Relaxed structures from a DFT study of gaseous TaO2(OH); name: hydroxodioxotantalum

They can include metastable forms and fragments. An ion may have rearranged or come apart. Learned potentials proposed many of the starting structures.

The neutral form of TaO2(OH) (1 H, 3 O and 1 Ta atoms, singlet), relaxed in ωB97X-D3(BJ):
5
pbc="F F F"
Ta -0.288 0.634 -0.294
O 0.647 0.822 -1.743
O 0.489 1.502 0.99
O -0.539 -1.223 0.136
H -0.309 -1.735 0.912

The cation of TaO2(OH) (1 H, 3 O and 1 Ta atoms, charge +1, doublet), relaxed in ωB97X-D3(BJ):
5
pbc="F F F"
Ta -0.204 0.706 -0.382
O 0.891 0.176 -1.554
O 1.006 1.559 0.751
O -0.887 -0.748 0.506
H -0.805 -1.693 0.679

The anion of TaO2(OH) (1 H, 3 O and 1 Ta atoms, charge -1, doublet), relaxed in ωB97X-D3(BJ):
5
pbc="F F F"
Ta -0.25 0.536 -0.333
O 0.39 0.769 -1.969
O 0.458 1.63 0.868
O -0.379 -1.356 0.258
H -0.218 -1.578 1.176
